Relaxed structures: P63/mmc MoSe2(0001) on Fd-3m Si(111)

4 cells of MoSe2(0001) on 3 of Si(111), with [2-1-10] along [1-21]; the film is strained by +0.5% and +0.5% in the plane and +0.0% along its normal. The learned potential PET-MAD placed the film on the substrate, for up to three pairs of terminations. DFT then relaxed up to 6 Å on each side of the interface, with the rest of the substrate held and the rest of the film rigid, and the same atoms of each slab alone.

The strained slab of P63/mmc MoSe2(0001) alone (16 Mo and 32 Se atoms), relaxed in r2SCAN+rVV10:
48
Lattice="0 6.6516 0 -5.7604 -3.3258 0 0 0 38.4" pbc="T T F"
Se -4.806 0.491 7.704
Se -1.925 2.154 7.704
Se -4.806 3.817 7.704
Se -1.925 5.48 7.703
Mo -3.845 -1.172 9.354
Mo -0.966 0.491 9.354
Mo -3.845 2.154 9.354
Mo -0.966 3.817 9.354
Se -4.806 0.491 11.005
Se -1.926 2.154 11.005
Se -4.806 3.817 11.004
Se -1.925 5.48 11.005
Se -3.843 -1.183 14.273
Se -0.963 0.48 14.273
Se -3.843 2.143 14.273
Se -0.963 3.806 14.273
Mo -4.802 0.479 15.928
Mo -1.922 2.142 15.928
Mo -4.802 3.805 15.928
Mo -1.922 5.468 15.928
Se -3.843 -1.184 17.583
Se -0.963 0.479 17.583
Se -3.843 2.142 17.583
Se -0.963 3.805 17.583
Se -4.804 0.477 20.842
Se -1.924 2.14 20.842
Se -4.804 3.803 20.842
Se -1.924 5.466 20.842
Mo -3.845 -1.186 22.495
Mo -0.965 0.477 22.495
Mo -3.845 2.14 22.495
Mo -0.965 3.803 22.495
Se -4.804 0.477 24.149
Se -1.924 2.14 24.149
Se -4.804 3.803 24.149
Se -1.924 5.466 24.149
Se -3.846 -1.181 27.426
Se -0.965 0.482 27.426
Se -3.846 2.144 27.426
Se -0.965 3.807 27.426
Mo -4.804 0.481 29.07
Mo -1.924 2.144 29.07
Mo -4.804 3.807 29.07
Mo -1.924 5.47 29.07
Se -3.843 -1.182 30.72
Se -0.963 0.481 30.72
Se -3.843 2.144 30.72
Se -0.963 3.807 30.72
